Relaxed point defects in CaMgHf2O6 (Pmc21)

Each is one defect in a periodic cell, named by the atoms that it adds and removes. Nearby atoms may have rearranged, and its site needn't be the most stable one. Unless it was free, the lattice is the bulk crystal's, which may come from another functional.

One interstitial Cu atom (Ca8CuHf16Mg8O48, charge +1), loosely relaxed in r2SCAN:
81
Lattice="0 10.9061 0 -7.888 5.453 -5.5703 -7.888 5.453 5.5703" pbc="T T T"
Ca -7.891 9.397 -5.314
Ca -7.916 14.858 -5.299
O -6.372 7.937 -3.966
O -9.411 7.86 -3.911
O -9.439 13.364 -3.939
O -6.414 13.356 -3.904
O -7.917 10.126 -3.002
O -7.899 15.592 -2.991
Hf -5.889 4.119 -2.781
Hf -9.925 9.546 -2.796
Hf -5.968 9.644 -2.761
Hf -9.873 15.028 -2.804
Ca -7.847 6.947 -2.473
Ca -7.93 12.393 -2.47
O -11.844 14.418 -2.459
O -3.955 3.435 -2.359
O -3.954 8.96 -2.422
O -11.842 8.862 -2.326
Mg -11.837 12.465 -2.206
Mg -3.956 6.991 -2.048
O -5.399 11.37 -1.851
O -5.508 5.854 -1.788
O -10.281 11.301 -1.839
O -10.485 16.733 -1.761
O -13.218 16.724 -1.746
O -9.406 8.407 -1.163
O -6.348 8.429 -1.173
O -9.402 13.855 -1.201
O -6.357 13.887 -1.139
Mg -11.842 15.542 -0.585
O -7.908 6.225 -0.181
O -7.868 11.661 -0.202
O -11.84 12.786 -0.174
Mg -3.961 3.952 -0.139
Mg -11.845 9.432 -0.112
Mg -3.955 9.461 -0.084
O -3.957 7.444 -0.02
Hf -13.852 12.176 0.034
Hf -9.837 12.184 0.041
Hf -5.88 12.231 0.013
Hf -2.029 12.233 0.013
Hf -9.875 17.726 0.045
Hf -5.931 6.729 0.093
Hf -1.984 6.728 0.091
Hf -13.815 17.724 0.056
Ca -7.891 9.406 0.271
Ca -7.907 14.855 0.256
O -3.951 12.913 0.456
O -11.845 18.368 0.463
O -5.426 4.938 0.918
O -2.495 4.94 0.916
O -13.336 10.402 0.911
O -10.35 10.404 0.909
O -5.419 10.439 0.927
O -2.484 10.437 0.919
O -13.289 15.917 0.928
O -10.39 15.92 0.921
Cu -11.876 13.8 1.352
O -6.367 7.91 1.631
O -9.397 13.388 1.602
O -9.392 7.904 1.658
O -6.35 13.294 1.681
O -7.9 10.138 2.577
O -7.877 15.573 2.568
Mg -3.985 12.356 2.66
Mg -11.834 17.817 2.653
Hf -5.876 4.096 2.779
Hf -9.911 9.573 2.788
Hf -5.931 9.567 2.768
Hf -9.834 15.085 2.799
Ca -7.886 6.936 3.097
Ca -7.945 12.397 3.103
O -5.502 5.845 3.736
O -10.377 16.821 3.71
O -10.289 11.309 3.776
O -9.437 8.431 4.424
O -6.4 8.395 4.369
O -9.451 13.877 4.395
O -6.387 13.862 4.416
O -7.925 6.205 5.368
O -7.893 11.676 5.396

One interstitial Cu atom (Ca8CuHf16Mg8O48, charge +3), loosely relaxed in r2SCAN:
81
Lattice="0 10.9061 0 -7.888 5.453 -5.5703 -7.888 5.453 5.5703" pbc="T T T"
Ca -7.93 9.373 -5.305
Ca -7.871 14.927 -5.256
O -9.43 7.863 -3.943
O -6.417 7.867 -3.901
O -9.359 13.33 -3.898
O -6.044 13.376 -3.866
O -7.903 10.114 -2.996
O -7.896 15.551 -2.955
Hf -9.913 9.566 -2.825
Hf -9.914 14.991 -2.786
Hf -5.922 4.263 -2.702
Hf -6.043 9.379 -2.671
Ca -7.965 6.88 -2.459
O -11.84 8.894 -2.457
Ca -7.761 12.409 -2.546
O -11.813 14.296 -2.39
O -3.956 8.833 -2.319
O -3.936 3.77 -2.229
O -5.309 11.23 -1.893
O -10.364 16.79 -1.858
O -5.497 6.029 -1.825
O -13.231 11.271 -1.775
O -10.454 11.274 -1.798
O -9.402 8.442 -1.177
O -6.3 13.869 -1.153
O -9.426 13.919 -1.12
O -6.464 8.437 -1.027
O -14.028 14.041 -0.983
Mg -11.813 9.702 -0.37
O -7.852 11.683 -0.257
Mg -12.017 14.776 -0.225
Mg -3.973 3.95 -0.109
O -7.961 6.24 -0.082
Mg -3.912 9.405 -0.109
Hf -9.932 17.735 -0.078
Hf -13.769 17.757 -0.065
Hf -13.781 12.218 -0.002
Hf -9.883 12.237 -0.023
Hf -5.847 12.215 0.021
Hf -2.039 12.232 0.011
Hf -5.899 6.771 0.082
Hf -1.997 6.762 0.063
O -11.843 18.558 0.08
Ca -7.975 9.46 0.326
Ca -7.826 14.829 0.264
O -3.938 12.897 0.42
O -3.946 7.433 0.484
O -11.82 12.884 0.474
O -5.442 4.962 0.916
O -2.47 4.952 0.889
O -5.38 10.416 0.932
O -2.437 10.417 0.904
O -13.285 10.481 0.98
O -10.32 10.468 0.958
O -13.139 15.988 1.12
O -10.607 15.962 1.08
O -9.328 13.344 1.618
O -6.326 13.301 1.647
O -6.374 7.846 1.748
O -9.747 7.916 1.689
Mg -11.834 18.762 2.016
Cu -11.85 16.409 2.406
O -7.852 10.074 2.632
Mg -11.855 12.336 2.634
O -7.896 15.557 2.571
Mg -3.973 6.884 2.679
Mg -3.948 12.37 2.675
Hf -5.88 4.107 2.764
Hf -5.841 9.553 2.776
Hf -9.853 9.716 2.867
Hf -9.768 14.823 2.857
Ca -8.06 6.92 2.98
Ca -7.835 12.332 3.096
O -10.28 11.497 3.702
O -10.477 16.688 3.652
O -5.379 11.329 3.752
O -9.431 8.407 4.391
O -6.416 13.902 4.405
O -9.353 13.887 4.505
O -7.896 6.268 5.291
O -7.835 11.676 5.449

One interstitial Cu atom (Ca8CuHf16Mg8O48, charge -1), loosely relaxed in r2SCAN:
81
Lattice="0 10.9061 0 -7.888 5.453 -5.5703 -7.888 5.453 5.5703" pbc="T T T"
Ca -7.915 9.432 -5.344
Ca -7.872 14.838 -5.304
O -6.524 13.421 -3.968
O -9.314 7.936 -3.944
O -9.484 13.352 -3.931
O -6.177 7.81 -3.836
O -7.749 10.151 -3.035
O -7.955 15.564 -2.957
Hf -5.721 9.661 -2.903
Hf -9.809 9.587 -2.8
Hf -5.93 14.984 -2.764
Hf -9.944 15.053 -2.844
Ca -7.778 6.949 -2.49
O -11.75 8.973 -2.457
Ca -7.985 12.403 -2.472
O -3.875 8.779 -2.378
O -4 3.502 -2.317
O -11.89 14.326 -2.326
Mg -11.925 17.928 -2.211
Mg -3.949 12.394 -2.066
O -10.249 11.367 -1.887
O -5.512 5.856 -1.825
O -13.136 11.307 -1.782
O -10.356 16.783 -1.845
O -5.297 11.021 -1.4
O -9.269 8.428 -1.212
O -6.428 13.751 -1.191
O -6.192 8.461 -1.109
O -9.558 13.9 -1.131
O -14.121 19.402 -1.126
Mg -11.601 14.706 -0.302
Mg -3.835 4.016 -0.172
O -7.857 6.227 -0.207
Mg -12.001 9.494 -0.244
Mg -4.304 9.468 -0.201
O -7.906 11.664 -0.159
O -11.813 18.373 -0.17
Hf -9.807 6.836 -0.012
Hf -5.866 6.773 0.035
Hf -2.05 6.813 -0.042
Hf -13.773 12.217 0.019
O -3.943 12.912 0.044
Hf -9.892 12.171 0.051
Hf -5.924 12.192 0.146
Hf -1.981 12.179 0.124
Hf -13.808 17.64 0.12
Ca -7.789 9.403 0.295
Ca -7.933 14.852 0.255
O -11.809 12.853 0.414
O -3.957 7.481 0.462
O -13.42 15.565 0.542
O -10.206 15.814 0.812
O -5.329 4.97 0.902
O -2.406 5.004 0.912
O -10.457 10.387 0.875
O -2.612 10.412 0.916
O -13.326 10.436 0.983
O -5.565 10.416 1.094
Cu -11.863 16.748 1.425
O -9.391 7.961 1.586
O -9.342 13.336 1.621
O -6.408 7.861 1.671
O -6.307 13.384 1.694
O -7.965 10.116 2.65
Mg -12.038 12.332 2.627
O -7.838 15.579 2.559
Mg -3.85 6.92 2.658
Hf -5.857 4.175 2.762
Hf -9.956 9.584 2.758
Hf -9.9 14.997 2.8
Hf -5.951 9.539 2.885
Ca -8.002 6.922 3.113
Ca -7.823 12.394 3.114
O -10.482 11.354 3.708
O -5.594 11.358 3.737
O -10.131 16.731 3.845
O -6.521 8.276 4.377
O -9.513 8.421 4.407
O -9.317 13.854 4.37
O -7.922 11.715 5.399
O -7.869 6.194 5.472

One interstitial Cu atom (Ca8CuHf16Mg8O48, charge -3), loosely relaxed in r2SCAN:
81
Lattice="0 10.9061 0 -7.888 5.453 -5.5703 -7.888 5.453 5.5703" pbc="T T T"
Ca -7.847 9.506 -5.302
Ca -7.862 14.8 -5.281
O -9.344 7.905 -3.933
O -6.314 7.852 -3.859
O -9.38 13.344 -3.871
O -6.348 13.441 -3.948
O -7.868 10.132 -3.023
O -7.88 15.593 -2.923
Hf -9.837 9.587 -2.822
Hf -5.697 9.592 -2.809
Hf -9.859 15.035 -2.754
Hf -5.857 4.13 -2.726
Ca -7.789 12.363 -2.476
Ca -7.888 6.991 -2.401
O -3.941 3.506 -2.251
O -11.831 14.339 -2.317
Mg -11.83 17.993 -2.337
Mg -3.947 12.364 -2.192
O -3.95 8.662 -2.034
O -10.305 16.816 -1.857
O -5.417 5.922 -1.829
O -13.206 11.238 -1.753
O -10.493 11.234 -1.745
O -5.647 11.303 -1.694
O -9.416 8.483 -1.206
O -9.394 13.799 -1.174
O -6.344 8.463 -1.109
O -1.563 8.466 -1.094
O -6.394 13.852 -1.142
O -11.833 18.812 -0.466
Mg -11.834 9.853 -0.298
Mg -11.849 14.761 -0.295
O -7.899 6.33 -0.151
O -7.93 11.622 -0.131
Hf -5.91 6.806 0.014
Hf -1.972 6.803 0.03
Mg -3.928 9.317 -0.037
O -3.947 12.82 0.012
Mg -3.947 3.931 0.114
Hf -13.808 12.237 0.075
Hf -9.865 12.235 0.071
Hf -5.942 12.174 0.111
Hf -1.951 12.174 0.112
Hf -13.568 17.746 0.08
Hf -10.097 17.744 0.08
Ca -7.913 9.342 0.287
Ca -7.926 14.963 0.259
O -11.841 12.886 0.384
O -3.943 7.389 0.63
O -13.552 15.694 0.69
O -10.116 15.687 0.685
O -5.506 4.978 0.865
O -2.391 4.977 0.871
O -5.399 10.385 0.964
O -2.481 10.388 0.976
O -13.271 10.488 1.001
O -10.411 10.493 1.015
Cu -11.832 16.473 1.425
O -9.418 7.984 1.62
O -6.451 13.355 1.633
O -6.381 7.888 1.695
O -9.514 13.28 1.734
O -7.925 15.574 2.545
O -3.951 3.483 2.594
O -7.889 10.139 2.635
Hf -5.95 4.129 2.743
Mg -3.963 6.911 2.719
Mg -11.795 12.297 2.708
Hf -9.91 9.572 2.846
Hf -5.915 9.585 2.808
Hf -10.084 15.046 2.758
Ca -7.977 6.905 3.092
Ca -7.905 12.441 3.171
O -5.464 11.36 3.713
O -10.326 11.361 3.755
O -10.143 16.753 3.88
O -9.376 8.394 4.43
O -6.374 8.354 4.392
O -6.367 13.932 4.362
O -7.855 6.169 5.434
O -7.872 11.786 5.425

One interstitial Cu atom (Ca8CuHf16Mg8O48, charge -2, atomic moments summing to 0.7 μB), relaxed in r2SCAN:
81
Lattice="0 10.9061 0 -7.888 5.453 -5.5703 -7.888 5.453 5.5703" pbc="T T T"
Ca -7.849 9.48 -5.307
Ca -7.865 14.807 -5.269
O -6.353 7.844 -3.864
O -9.356 7.906 -3.93
O -9.395 13.337 -3.879
O -6.364 13.446 -3.948
O -7.866 10.137 -3.011
O -7.889 15.588 -2.923
Hf -9.848 9.583 -2.813
Hf -5.802 9.573 -2.797
Hf -9.868 15.026 -2.761
Hf -5.863 4.138 -2.728
Ca -7.806 12.386 -2.471
Ca -7.909 6.966 -2.402
O -3.942 3.539 -2.258
O -11.83 14.321 -2.326
Mg -11.83 17.975 -2.318
O -3.951 8.743 -2.162
Mg -3.947 12.427 -2.159
O -5.425 5.939 -1.839
O -13.206 11.24 -1.754
O -10.317 16.789 -1.828
O -10.491 11.236 -1.747
O -5.603 11.288 -1.704
O -9.417 8.473 -1.198
O -9.403 13.803 -1.172
O -6.358 8.465 -1.124
O -6.385 13.851 -1.146
O -11.833 18.757 -0.436
Mg -11.832 9.813 -0.27
Mg -11.851 14.751 -0.308
O -7.909 6.311 -0.141
Mg -3.928 9.355 -0.08
O -7.923 11.625 -0.145
Hf -5.912 6.8 0.013
Hf -1.972 6.799 0.026
O -3.946 12.83 0.011
Mg -3.948 3.932 0.127
Hf -13.808 12.233 0.072
Hf -9.865 12.233 0.067
Hf -5.941 12.179 0.11
Hf -1.95 12.18 0.111
Hf -13.621 17.75 0.087
Hf -10.046 17.747 0.087
Ca -7.913 9.353 0.298
Ca -7.926 14.937 0.255
O -11.84 12.895 0.422
O -3.944 7.415 0.556
O -13.506 15.673 0.729
O -10.163 15.665 0.721
O -5.497 4.989 0.88
O -2.401 4.989 0.884
O -5.401 10.388 0.958
O -2.478 10.391 0.969
O -13.274 10.48 0.995
O -10.402 10.485 1.007
Cu -11.833 16.564 1.437
O -9.401 7.99 1.62
O -6.437 13.356 1.636
O -6.368 7.88 1.689
O -9.47 13.277 1.725
O -3.951 3.474 2.626
O -7.881 10.134 2.638
O -7.925 15.58 2.557
Mg -3.962 6.903 2.697
Mg -11.799 12.317 2.689
Hf -5.937 4.124 2.755
Hf -9.906 9.582 2.844
Hf -5.905 9.576 2.801
Hf -9.984 15.031 2.769
Ca -7.959 6.926 3.098
Ca -7.886 12.417 3.168
O -5.45 11.331 3.745
O -10.322 11.381 3.742
O -10.186 16.738 3.872
O -9.383 8.393 4.424
O -6.364 8.359 4.397
O -6.368 13.92 4.368
O -9.44 13.923 4.457
O -7.861 6.17 5.42
O -7.864 11.767 5.432

One interstitial Cu atom (Ca8CuHf16Mg8O48, atomic moments summing to 0.6 μB), loosely relaxed in r2SCAN:
81
Lattice="0 10.9061 0 -7.888 5.453 -5.5703 -7.888 5.453 5.5703" pbc="T T T"
Ca -7.928 9.412 -5.323
Ca -7.869 14.854 -5.294
O -6.466 13.378 -3.96
O -6.258 7.824 -3.861
O -9.361 7.917 -3.928
O -9.472 13.327 -3.923
O -7.809 10.129 -3.015
O -7.943 15.542 -2.971
Hf -5.917 4.09 -2.768
Hf -9.843 9.585 -2.789
Hf -5.823 9.566 -2.814
Hf -9.936 15.029 -2.837
Ca -7.828 6.908 -2.486
Ca -7.959 12.394 -2.469
O -3.892 8.827 -2.379
O -11.783 8.966 -2.422
O -3.986 3.537 -2.312
O -11.878 14.322 -2.34
Mg -11.888 17.909 -2.215
Mg -3.894 12.469 -2.032
O -5.498 5.883 -1.85
O -10.288 11.36 -1.872
O -13.189 11.326 -1.81
O -10.334 16.762 -1.824
O -5.34 11.123 -1.573
O -9.305 8.42 -1.2
O -6.424 13.782 -1.192
O -6.249 8.455 -1.121
O -9.568 13.903 -1.116
Mg -11.578 14.709 -0.29
Mg -3.845 4.006 -0.159
O -7.855 6.213 -0.204
Mg -11.952 9.485 -0.218
Mg -4.189 9.47 -0.195
O -7.911 11.662 -0.169
O -11.826 18.366 -0.142
Hf -9.797 6.825 0.013
Hf -5.866 6.76 0.028
Hf -2.049 6.799 -0.032
Hf -13.766 12.217 0.012
Hf -9.895 12.171 0.045
O -3.943 12.899 0.035
Hf -13.856 17.681 0.049
Hf -5.927 12.198 0.116
Hf -1.974 12.172 0.121
Ca -7.817 9.398 0.3
Ca -7.932 14.841 0.256
O -3.957 7.483 0.426
O -11.821 12.857 0.442
O -13.347 15.709 0.752
O -5.335 4.969 0.899
O -2.422 4.994 0.915
O -13.338 10.417 0.95
O -10.441 10.388 0.887
O -2.583 10.396 0.911
O -10.221 15.807 0.852
O -5.531 10.41 1.015
Cu -11.844 16.825 1.401
O -9.377 7.956 1.597
O -9.359 13.327 1.629
O -6.392 7.853 1.664
O -6.317 13.376 1.67
O -7.941 10.111 2.625
Mg -11.968 12.344 2.641
O -7.845 15.577 2.561
Mg -3.866 6.915 2.661
Hf -5.864 4.166 2.753
Hf -5.93 9.532 2.838
Hf -9.931 9.586 2.764
Hf -9.87 14.982 2.815
Ca -7.974 6.927 3.116
Ca -7.849 12.38 3.08
O -5.561 11.33 3.74
O -10.441 11.366 3.697
O -10.175 16.723 3.829
O -9.505 8.41 4.41
O -6.459 8.351 4.415
O -9.319 13.851 4.392
O -6.297 13.915 4.415
O -7.871 6.211 5.447
O -7.923 11.683 5.372

One interstitial Cu atom (Ca8CuHf16Mg8O48, charge +2, atomic moments summing to 0.9 μB), loosely relaxed in r2SCAN:
81
Lattice="0 10.9061 0 -7.888 5.453 -5.5703 -7.888 5.453 5.5703" pbc="T T T"
Ca -7.881 9.417 -5.334
Ca -7.915 14.857 -5.293
O -6.01 7.9 -3.955
O -9.328 7.866 -3.922
O -9.429 13.371 -3.934
O -6.401 13.36 -3.91
O -7.893 10.088 -3.013
O -7.885 15.611 -2.989
Hf -5.883 4.126 -2.784
Hf -9.922 9.515 -2.809
Hf -9.851 15.036 -2.789
Hf -5.94 9.692 -2.73
Ca -7.766 6.962 -2.478
Ca -7.904 12.395 -2.487
O -11.843 14.428 -2.508
O -3.955 3.445 -2.351
O -3.952 8.951 -2.433
O -11.843 8.833 -2.349
Mg -11.84 12.47 -2.302
Mg -3.96 7.002 -1.967
O -10.298 11.293 -1.878
O -5.503 5.85 -1.768
O -5.397 11.401 -1.846
O -13.211 16.719 -1.739
O -10.484 16.721 -1.745
O -9.4 8.402 -1.168
O -6.33 8.434 -1.171
O -9.392 13.847 -1.2
O -6.363 13.892 -1.144
Mg -11.846 15.533 -0.581
O -7.908 6.23 -0.185
O -7.878 11.669 -0.196
O -11.841 12.823 -0.228
Mg -3.957 3.969 -0.149
Mg -11.847 9.404 -0.122
O -3.957 7.439 0.037
Hf -13.841 12.125 -0.04
Hf -9.843 12.123 -0.041
Hf -5.877 12.257 0.026
Hf -2.033 12.257 0.027
Hf -13.814 17.724 0.043
Hf -9.877 17.724 0.041
Hf -5.94 6.723 0.111
Hf -1.975 6.724 0.108
Mg -3.955 9.443 0.062
Ca -7.919 14.871 0.239
Ca -7.884 9.4 0.277
O -3.954 12.93 0.501
O -11.845 18.363 0.457
O -5.431 4.933 0.918
O -2.481 4.933 0.917
O -13.33 10.389 0.891
O -10.358 10.387 0.887
O -5.435 10.465 0.946
O -2.471 10.463 0.943
O -13.285 15.919 0.939
O -10.404 15.919 0.939
Cu -11.838 13.685 1.39
O -6.372 7.92 1.638
O -9.78 13.354 1.612
O -9.402 7.906 1.66
O -6.46 13.314 1.655
O -7.914 10.157 2.58
O -7.902 15.543 2.559
Mg -11.839 17.847 2.635
Mg -3.966 12.316 2.676
Hf -5.876 4.064 2.763
Hf -9.918 9.58 2.785
Hf -5.949 9.583 2.781
Hf -9.854 15.144 2.841
Ca -7.902 6.944 3.086
Ca -8.033 12.415 3.091
O -5.49 5.838 3.698
O -10.391 16.856 3.721
O -10.298 11.308 3.794
O -9.437 8.439 4.424
O -6.406 8.394 4.371
O -9.464 13.887 4.4
O -6.395 13.859 4.405
O -7.917 6.221 5.376
O -7.894 11.682 5.385
